Relaxed structures from a DFT study of In on Ga's site at the threading edge (a-type) dislocation in GaN (P63mc)

They can include metastable forms and reference structures, such as a clean host or a free molecule. Learned potentials proposed many of the starting structures, and made any amorphous part.

The defect in the dipole's cell (Ga339InN340), relaxed in r2SCAN:
680
Lattice="27.1054 0 -0.0001 1.511 27.6512 -0.0001 0 0 10.3674" pbc="T T T"
Ga 22.857 1.605 -0.001
Ga 12.823 1.772 -0.001
Ga 26.243 1.757 -0.001
Ga 2.552 1.936 -0.001
Ga 9.429 1.947 -0.001
Ga 4.12 4.734 0
Ga 7.867 4.752 0.001
Ga 17.974 9.809 0.002
Ga 21.074 9.775 0.002
Ga 14.911 9.945 0.001
Ga 24.165 9.851 0.002
Ga 27.194 10.044 0.001
Ga 11.896 10.129 0.001
Ga 19.52 12.545 0.003
Ga 22.579 12.566 0.003
Ga 16.498 12.695 0.001
Ga 25.587 12.765 0.001
Ga 13.503 12.896 0.001
Ga 1.442 13.055 -0.001
Ga 10.529 13.119 0
Ga 7.514 13.281 -0.001
Ga 21.038 15.258 0.001
Ga 18.054 15.423 0.001
Ga 24.018 15.466 0.001
Ga 15.082 15.665 0.001
Ga 26.978 15.767 0.001
Ga 12.084 15.861 0.002
Ga 2.892 15.971 0.002
Ga 5.964 16.045 0.003
Ga 9.052 16.004 0.004
Ga 16.737 18.418 0.005
Ga 25.324 18.478 0.005
Ga 13.707 18.606 0.003
Ga 1.265 18.683 0.003
Ga 10.63 18.744 0.006
Ga 4.372 18.793 0.005
Ga 18.855 21.112 0.001
Ga 23.205 21.134 0
Ga 12.354 21.448 0
Ga 2.639 21.489 0
Ga 21.031 23.7 0.005
Ga 17.531 23.898 0.004
Ga 24.54 23.916 0.004
Ga 14.151 24.079 -0.001
Ga 27.94 24.103 0
Ga 10.818 24.237 0
Ga 4.186 24.254 0
Ga 7.506 24.289 0.002
Ga 19.347 26.495 -0.001
Ga 22.717 26.497 -0.001
Ga 15.945 26.664 0.001
Ga 26.135 26.668 0.001
Ga 2.435 26.848 0
Ga 12.56 26.844 -0.001
N 17.977 9.818 1.947
N 21.077 9.781 1.946
N 24.17 9.859 1.945
N 14.907 9.956 1.948
N 11.879 10.142 1.946
N 27.21 10.053 1.944
N 3.034 10.37 1.924
N 8.943 10.413 1.925
N 5.987 10.644 1.901
N 19.526 12.562 1.938
N 22.573 12.582 1.937
N 16.505 12.706 1.942
N 25.58 12.775 1.94
N 13.511 12.915 1.946
N 1.433 13.065 1.938
N 10.537 13.124 1.938
N 4.433 13.28 1.929
N 7.526 13.303 1.93
N 21.037 15.294 1.921
N 18.049 15.43 1.933
N 24.021 15.472 1.932
N 15.087 15.685 1.945
N 26.971 15.782 1.941
N 12.092 15.878 1.944
N 2.882 15.987 1.94
N 5.957 16.035 1.94
N 9.07 15.999 1.941
N 19.573 18.109 1.911
N 22.487 18.126 1.91
N 16.696 18.442 1.942
N 25.362 18.498 1.94
N 13.691 18.622 1.946
N 1.28 18.695 1.944
N 7.511 18.674 1.897
N 18.594 21.157 1.93
N 23.46 21.177 1.929
N 15.507 21.302 1.949
N 26.564 21.344 1.948
N 5.758 21.629 1.902
N 9.254 21.613 1.902
N 19.521 1.535 1.964
N 16.195 1.591 1.965
N 22.854 1.578 1.964
N 26.244 1.732 1.964
N 12.823 1.752 1.964
N 2.557 1.911 1.967
N 9.424 1.927 1.967
N 5.994 2.089 1.973
N 17.882 4.281 1.96
N 21.164 4.267 1.959
N 24.47 4.338 1.96
N 14.589 4.374 1.961
N 0.728 4.495 1.963
N 11.244 4.535 1.964
N 4.167 4.706 1.972
N 7.818 4.725 1.973
N 19.524 7.012 1.954
N 22.732 7.033 1.954
N 16.324 7.076 1.955
N 25.954 7.145 1.955
N 13.122 7.212 1.956
N 2.091 7.358 1.952
N 9.893 7.411 1.954
N 5.211 7.793 1.951
N 6.78 7.803 1.952
N 4.382 18.802 1.951
N 10.626 18.758 1.952
N 2.639 21.489 1.952
N 12.355 21.453 1.952
N 21.031 23.641 1.981
N 17.519 23.888 1.969
N 24.551 23.903 1.968
N 14.149 24.069 1.96
N 27.943 24.087 1.96
N 10.835 24.241 1.96
N 4.17 24.254 1.96
N 7.507 24.268 1.965
N 19.352 26.464 1.97
N 22.712 26.464 1.97
N 15.946 26.642 1.965
N 26.134 26.641 1.965
N 2.43 26.826 1.963
N 12.566 26.827 1.963
N 5.828 26.971 1.966
N 9.182 26.972 1.966
Ga 19.917 19.934 2.496
Ga 22.141 19.949 2.495
Ga 17.851 0.676 2.591
Ga 21.191 0.675 2.591
Ga 14.475 0.831 2.592
Ga 24.581 0.827 2.592
Ga 0.881 1.009 2.594
Ga 11.091 1.012 2.593
Ga 4.307 1.174 2.59
Ga 7.681 1.176 2.59
Ga 16.219 3.44 2.592
Ga 19.52 3.383 2.592
Ga 22.829 3.425 2.592
Ga 12.884 3.592 2.592
Ga 26.182 3.569 2.592
Ga 2.481 3.752 2.596
Ga 9.5 3.77 2.596
Ga 5.995 3.967 2.597
Ga 17.909 6.125 2.593
Ga 21.134 6.109 2.592
Ga 14.687 6.218 2.592
Ga 24.372 6.178 2.592
Ga 0.527 6.332 2.591
Ga 11.45 6.377 2.591
Ga 3.817 6.53 2.592
Ga 8.175 6.552 2.594
Ga 19.52 8.85 2.595
Ga 16.402 8.918 2.596
Ga 22.649 8.87 2.595
Ga 25.756 8.981 2.596
Ga 13.325 9.056 2.596
Ga 1.698 9.183 2.597
Ga 10.292 9.243 2.597
Ga 4.61 9.549 2.59
Ga 7.378 9.566 2.59
Ga 17.98 11.649 2.595
Ga 21.057 11.609 2.594
Ga 24.13 11.69 2.595
Ga 14.947 11.799 2.595
Ga 27.15 11.895 2.593
Ga 11.95 11.991 2.594
Ga 3.002 12.19 2.593
Ga 8.974 12.234 2.592
Ga 5.986 12.4 2.592
Ga 19.513 14.378 2.592
Ga 22.574 14.398 2.592
Ga 16.501 14.538 2.593
Ga 25.58 14.605 2.591
Ga 13.529 14.764 2.593
Ga 1.434 14.896 2.592
Ga 10.54 14.951 2.594
Ga 4.435 15.079 2.596
Ga 7.507 15.106 2.592
Ga 21.037 17.09 2.576
Ga 18.059 17.247 2.588
Ga 24.013 17.288 2.588
Ga 15.135 17.531 2.593
Ga 26.934 17.617 2.593
Ga 12.122 17.716 2.592
Ga 2.856 17.81 2.593
Ga 5.937 17.849 2.593
Ga 9.068 17.816 2.593
Ga 16.992 20.263 2.588
Ga 25.072 20.312 2.588
Ga 13.882 20.452 2.588
Ga 28.199 20.517 2.589
Ga 4.26 20.636 2.589
Ga 10.739 20.595 2.588
In 7.502 20.661 2.582
Ga 19.163 22.914 2.593
Ga 22.902 22.932 2.592
Ga 15.771 23.122 2.585
Ga 26.309 23.159 2.586
Ga 2.547 23.319 2.586
Ga 12.448 23.286 2.586
Ga 5.831 23.421 2.588
Ga 9.177 23.407 2.588
Ga 21.031 25.547 2.588
Ga 17.603 25.722 2.591
Ga 24.468 25.734 2.591
Ga 14.213 25.902 2.59
Ga 27.878 25.918 2.591
Ga 4.153 26.083 2.591
Ga 7.506 26.116 2.589
Ga 10.85 26.072 2.591
N 17.913 6.128 4.546
N 21.128 6.115 4.546
N 14.711 6.218 4.545
N 24.347 6.183 4.544
N 0.446 6.323 4.541
N 11.535 6.364 4.542
N 3.56 6.489 4.521
N 8.438 6.509 4.522
N 19.516 8.844 4.539
N 16.404 8.907 4.539
N 22.643 8.864 4.538
N 13.342 9.041 4.538
N 25.741 8.969 4.536
N 1.661 9.165 4.532
N 10.334 9.221 4.534
N 4.538 9.535 4.502
N 7.453 9.552 4.503
N 17.969 11.632 4.534
N 21.056 11.595 4.533
N 24.139 11.673 4.533
N 14.94 11.782 4.536
N 27.156 11.88 4.533
N 11.945 11.975 4.537
N 3.001 12.188 4.524
N 8.98 12.231 4.525
N 5.988 12.367 4.512
N 19.501 14.349 4.523
N 22.588 14.37 4.522
N 16.495 14.527 4.531
N 25.589 14.595 4.53
N 13.52 14.745 4.537
N 1.442 14.887 4.532
N 10.528 14.952 4.535
N 4.449 15.076 4.53
N 7.501 15.098 4.528
N 21.038 17.014 4.493
N 18.085 17.245 4.517
N 23.99 17.287 4.516
N 15.151 17.517 4.538
N 26.919 17.609 4.535
N 12.124 17.706 4.539
N 2.853 17.804 4.536
N 9.049 17.844 4.542
N 5.95 17.881 4.54
N 20.246 19.857 4.545
N 21.815 19.868 4.544
N 17.138 20.251 4.546
N 24.93 20.303 4.545
N 13.914 20.45 4.549
N 28.169 20.519 4.547
N 4.288 20.636 4.549
N 10.708 20.592 4.549
N 17.847 0.699 4.558
N 21.195 0.7 4.558
N 14.474 0.853 4.556
N 24.582 0.854 4.556
N 0.882 1.033 4.558
N 11.089 1.032 4.558
N 4.311 1.206 4.561
N 7.676 1.206 4.562
N 19.519 3.398 4.553
N 22.827 3.444 4.553
N 16.219 3.456 4.553
N 12.891 3.605 4.553
N 26.174 3.587 4.553
N 2.468 3.766 4.56
N 9.514 3.78 4.561
N 5.995 4.027 4.573
N 19.21 22.939 4.565
N 22.857 22.959 4.564
N 15.788 23.13 4.556
N 26.292 23.171 4.555
N 2.548 23.332 4.551
N 12.446 23.295 4.552
N 5.856 23.402 4.553
N 9.15 23.388 4.553
N 21.032 25.58 4.566
N 17.606 25.742 4.559
N 24.464 25.757 4.559
N 14.212 25.921 4.556
N 27.878 25.942 4.556
N 4.164 26.098 4.557
N 7.505 26.136 4.554
N 10.838 26.084 4.557
N 7.502 20.657 4.701
Ga 4.884 7.712 5.086
Ga 7.11 7.728 5.088
Ga 16.191 1.615 5.183
Ga 19.52 1.556 5.182
Ga 22.857 1.605 5.183
Ga 12.823 1.772 5.183
Ga 26.243 1.756 5.184
Ga 2.553 1.935 5.183
Ga 9.428 1.947 5.183
Ga 5.995 2.122 5.18
Ga 17.882 4.295 5.182
Ga 21.161 4.283 5.182
Ga 14.594 4.387 5.18
Ga 24.463 4.355 5.18
Ga 0.708 4.509 5.178
Ga 11.264 4.545 5.178
Ga 4.12 4.734 5.184
Ga 7.867 4.752 5.185
Ga 19.522 7.016 5.183
Ga 22.719 7.037 5.182
Ga 16.335 7.077 5.182
Ga 25.91 7.146 5.18
Ga 13.168 7.21 5.179
Ga 1.945 7.351 5.18
Ga 10.043 7.4 5.18
Ga 17.974 9.809 5.186
Ga 21.074 9.775 5.186
Ga 14.911 9.945 5.185
Ga 24.165 9.852 5.186
Ga 27.194 10.045 5.185
Ga 11.896 10.129 5.185
Ga 3.012 10.372 5.18
Ga 8.969 10.413 5.18
Ga 5.989 10.571 5.168
Ga 19.52 12.545 5.187
Ga 22.579 12.566 5.187
Ga 16.498 12.695 5.185
Ga 25.587 12.765 5.185
Ga 13.503 12.897 5.185
Ga 1.442 13.056 5.183
Ga 10.529 13.12 5.185
Ga 4.45 13.261 5.184
Ga 7.514 13.282 5.183
Ga 21.039 15.258 5.184
Ga 18.054 15.423 5.185
Ga 24.018 15.466 5.185
Ga 15.082 15.665 5.185
Ga 26.978 15.767 5.185
Ga 12.084 15.863 5.187
Ga 2.893 15.972 5.186
Ga 5.967 16.048 5.184
Ga 9.049 16.007 5.185
Ga 19.649 18.094 5.182
Ga 22.416 18.111 5.182
Ga 16.737 18.417 5.189
Ga 25.324 18.478 5.189
Ga 13.705 18.606 5.188
Ga 1.267 18.683 5.188
Ga 10.627 18.746 5.184
Ga 4.375 18.795 5.183
Ga 7.507 18.797 5.224
Ga 18.854 21.112 5.186
Ga 23.205 21.134 5.184
Ga 15.583 21.288 5.183
Ga 26.491 21.334 5.183
Ga 12.35 21.45 5.183
Ga 2.643 21.49 5.183
Ga 5.872 21.568 5.223
Ga 9.137 21.552 5.223
Ga 21.031 23.7 5.189
Ga 17.531 23.898 5.188
Ga 24.54 23.916 5.188
Ga 14.15 24.079 5.183
Ga 27.941 24.103 5.184
Ga 4.188 24.249 5.182
Ga 10.817 24.233 5.182
Ga 7.506 24.286 5.179
Ga 19.347 26.495 5.183
Ga 22.717 26.497 5.183
Ga 15.944 26.664 5.185
Ga 26.135 26.668 5.185
Ga 2.436 26.846 5.185
Ga 12.559 26.843 5.184
Ga 5.833 26.995 5.182
Ga 9.177 26.994 5.182
N 19.521 1.534 7.147
N 16.194 1.59 7.149
N 22.855 1.577 7.148
N 12.821 1.749 7.148
N 26.246 1.729 7.148
N 17.882 4.281 7.143
N 21.164 4.267 7.143
N 24.471 4.337 7.144
N 14.588 4.373 7.145
N 0.729 4.495 7.147
N 11.243 4.535 7.148
N 19.524 7.011 7.138
N 22.733 7.032 7.138
N 16.323 7.076 7.139
N 25.954 7.145 7.138
N 13.121 7.213 7.14
N 2.092 7.359 7.136
N 9.893 7.412 7.137
N 5.211 7.794 7.135
N 6.78 7.805 7.136
N 17.977 9.817 7.131
N 21.077 9.781 7.13
N 24.17 9.859 7.129
N 14.906 9.956 7.132
N 11.878 10.144 7.13
N 27.21 10.053 7.127
N 3.034 10.373 7.108
N 8.943 10.416 7.109
N 5.988 10.648 7.085
N 19.526 12.562 7.122
N 22.573 12.583 7.121
N 16.504 12.706 7.126
N 25.581 12.775 7.124
N 13.51 12.916 7.129
N 1.435 13.066 7.122
N 10.534 13.132 7.123
N 4.436 13.289 7.114
N 7.526 13.311 7.114
N 21.037 15.294 7.104
N 18.048 15.43 7.117
N 24.022 15.472 7.116
N 15.085 15.686 7.129
N 26.972 15.783 7.125
N 12.09 15.88 7.128
N 2.884 15.989 7.124
N 9.06 16.024 7.123
N 5.968 16.061 7.122
N 19.573 18.11 7.095
N 22.487 18.126 7.094
N 16.695 18.442 7.126
N 25.363 18.498 7.124
N 13.688 18.622 7.13
N 1.282 18.695 7.128
N 4.379 18.8 7.126
N 10.627 18.756 7.127
N 18.591 21.156 7.114
N 23.463 21.176 7.113
N 15.498 21.302 7.133
N 26.573 21.343 7.133
N 2.668 21.486 7.134
N 12.325 21.45 7.134
N 14.142 24.065 7.145
N 27.95 24.083 7.144
N 4.19 24.229 7.142
N 10.816 24.217 7.142
N 7.507 24.272 7.14
N 15.944 26.64 7.149
N 26.137 26.639 7.149
N 2.437 26.817 7.147
N 12.559 26.818 7.147
N 5.829 26.969 7.149
N 9.181 26.969 7.15
N 2.558 1.91 7.15
N 9.423 1.925 7.151
N 5.994 2.087 7.157
N 4.167 4.706 7.156
N 7.819 4.725 7.157
N 7.51 18.809 7.163
N 9.126 21.544 7.171
N 5.886 21.558 7.171
N 21.031 23.641 7.165
N 17.516 23.887 7.153
N 24.554 23.902 7.152
N 19.352 26.464 7.154
N 22.713 26.463 7.154
Ga 19.916 19.935 7.679
Ga 22.142 19.95 7.678
Ga 17.851 0.676 7.775
Ga 21.191 0.674 7.775
Ga 14.474 0.829 7.776
Ga 24.582 0.826 7.776
Ga 0.884 1.003 7.777
Ga 11.088 1.007 7.777
Ga 4.307 1.172 7.774
Ga 7.681 1.174 7.774
Ga 16.218 3.44 7.775
Ga 19.52 3.383 7.776
Ga 22.829 3.425 7.775
Ga 12.883 3.59 7.776
Ga 26.183 3.567 7.776
Ga 2.481 3.751 7.78
Ga 9.5 3.769 7.78
Ga 5.995 3.966 7.781
Ga 17.909 6.124 7.776
Ga 21.134 6.109 7.776
Ga 14.687 6.218 7.776
Ga 24.372 6.178 7.776
Ga 0.528 6.332 7.775
Ga 11.45 6.377 7.775
Ga 3.817 6.53 7.776
Ga 8.175 6.552 7.777
Ga 19.519 8.85 7.779
Ga 16.402 8.918 7.779
Ga 22.649 8.87 7.779
Ga 25.756 8.981 7.78
Ga 13.325 9.057 7.78
Ga 1.699 9.185 7.781
Ga 10.292 9.245 7.781
Ga 4.61 9.551 7.774
Ga 7.378 9.568 7.773
Ga 17.98 11.649 7.779
Ga 21.057 11.609 7.778
Ga 24.131 11.691 7.778
Ga 14.946 11.799 7.779
Ga 27.151 11.895 7.777
Ga 11.948 11.995 7.777
Ga 3.006 12.194 7.776
Ga 8.973 12.237 7.776
Ga 5.987 12.403 7.776
Ga 19.512 14.378 7.776
Ga 22.574 14.398 7.775
Ga 16.5 14.539 7.776
Ga 25.581 14.606 7.775
Ga 13.526 14.765 7.776
Ga 1.436 14.897 7.776
Ga 10.532 14.964 7.776
Ga 4.444 15.093 7.777
Ga 7.507 15.115 7.778
Ga 21.037 17.09 7.76
Ga 18.059 17.248 7.772
Ga 24.013 17.289 7.771
Ga 15.133 17.532 7.777
Ga 26.935 17.618 7.777
Ga 12.119 17.717 7.777
Ga 2.858 17.811 7.778
Ga 9.063 17.845 7.778
Ga 5.942 17.88 7.778
Ga 16.987 20.263 7.772
Ga 25.077 20.313 7.772
Ga 13.866 20.454 7.77
Ga 28.214 20.518 7.771
Ga 4.291 20.624 7.775
Ga 10.707 20.584 7.775
Ga 7.504 20.651 7.784
Ga 19.161 22.914 7.777
Ga 22.903 22.932 7.776
Ga 15.767 23.121 7.769
Ga 26.312 23.158 7.769
Ga 2.556 23.314 7.771
Ga 12.438 23.281 7.771
Ga 5.859 23.399 7.774
Ga 9.149 23.386 7.774
Ga 21.031 25.546 7.772
Ga 17.601 25.721 7.775
Ga 24.469 25.733 7.775
Ga 14.21 25.899 7.774
Ga 27.881 25.914 7.775
Ga 4.162 26.068 7.773
Ga 7.506 26.114 7.773
Ga 10.841 26.058 7.773
N 17.847 0.699 9.742
N 21.195 0.7 9.742
N 14.474 0.853 9.74
N 24.581 0.854 9.739
N 0.882 1.034 9.74
N 11.089 1.033 9.741
N 4.311 1.207 9.745
N 7.677 1.207 9.745
N 19.519 3.398 9.736
N 22.827 3.444 9.736
N 16.219 3.456 9.736
N 12.891 3.605 9.737
N 26.174 3.587 9.736
N 2.468 3.766 9.744
N 9.514 3.781 9.744
N 17.913 6.128 9.73
N 21.128 6.115 9.729
N 14.711 6.218 9.728
N 24.347 6.183 9.728
N 0.446 6.323 9.725
N 11.535 6.364 9.726
N 3.56 6.489 9.705
N 8.438 6.509 9.706
N 19.516 8.844 9.723
N 16.404 8.907 9.723
N 22.643 8.864 9.722
N 13.343 9.041 9.722
N 25.74 8.969 9.72
N 1.661 9.165 9.715
N 10.334 9.221 9.717
N 4.538 9.535 9.685
N 7.453 9.552 9.686
N 17.969 11.632 9.718
N 21.056 11.595 9.717
N 24.139 11.673 9.716
N 14.94 11.782 9.72
N 27.156 11.88 9.717
N 11.945 11.974 9.72
N 3.001 12.188 9.707
N 8.98 12.23 9.708
N 5.988 12.367 9.696
N 19.501 14.349 9.707
N 22.588 14.37 9.706
N 16.495 14.526 9.715
N 25.589 14.595 9.713
N 13.52 14.745 9.721
N 1.442 14.886 9.715
N 10.528 14.95 9.716
N 4.448 15.074 9.711
N 7.5 15.099 9.713
N 21.038 17.014 9.677
N 18.085 17.245 9.701
N 23.99 17.287 9.7
N 15.152 17.517 9.722
N 26.918 17.609 9.719
N 12.125 17.705 9.724
N 2.851 17.803 9.722
N 9.065 17.834 9.716
N 5.934 17.871 9.715
N 20.247 19.857 9.728
N 21.815 19.868 9.727
N 17.139 20.25 9.729
N 24.929 20.303 9.727
N 13.916 20.45 9.73
N 28.167 20.519 9.728
N 4.272 20.626 9.723
N 10.724 20.582 9.724
N 19.21 22.94 9.748
N 22.857 22.959 9.747
N 15.788 23.131 9.739
N 26.292 23.171 9.738
N 2.549 23.332 9.736
N 12.445 23.295 9.736
N 5.856 23.421 9.728
N 9.15 23.406 9.729
N 21.032 25.58 9.749
N 17.607 25.742 9.743
N 24.464 25.757 9.742
N 14.212 25.922 9.739
N 27.877 25.942 9.739
N 4.163 26.1 9.738
N 7.505 26.138 9.739
N 10.839 26.086 9.738
N 5.995 4.027 9.757
N 7.502 20.656 9.756
Ga 4.884 7.711 10.269
Ga 7.11 7.727 10.271
Ga 7.507 18.784 10.342
Ga 5.86 21.574 10.337
Ga 9.149 21.558 10.338
Ga 16.191 1.615 10.366
Ga 19.52 1.556 10.366
Ga 5.995 2.122 10.363
Ga 17.882 4.295 10.365
Ga 21.161 4.283 10.365
Ga 14.594 4.387 10.364
Ga 24.463 4.356 10.364
Ga 0.708 4.509 10.362
Ga 11.264 4.545 10.361
Ga 19.522 7.016 10.366
Ga 22.719 7.037 10.366
Ga 16.335 7.077 10.365
Ga 25.909 7.146 10.364
Ga 13.168 7.21 10.363
Ga 1.945 7.351 10.364
Ga 10.043 7.4 10.364
Ga 3.011 10.372 10.363
Ga 8.969 10.413 10.363
Ga 5.989 10.571 10.351
Ga 4.449 13.259 10.366
Ga 19.649 18.094 10.365
Ga 22.415 18.111 10.366
Ga 15.585 21.288 10.366
Ga 26.49 21.334 10.366
Ga 5.832 26.996 10.365
Ga 9.177 26.995 10.365
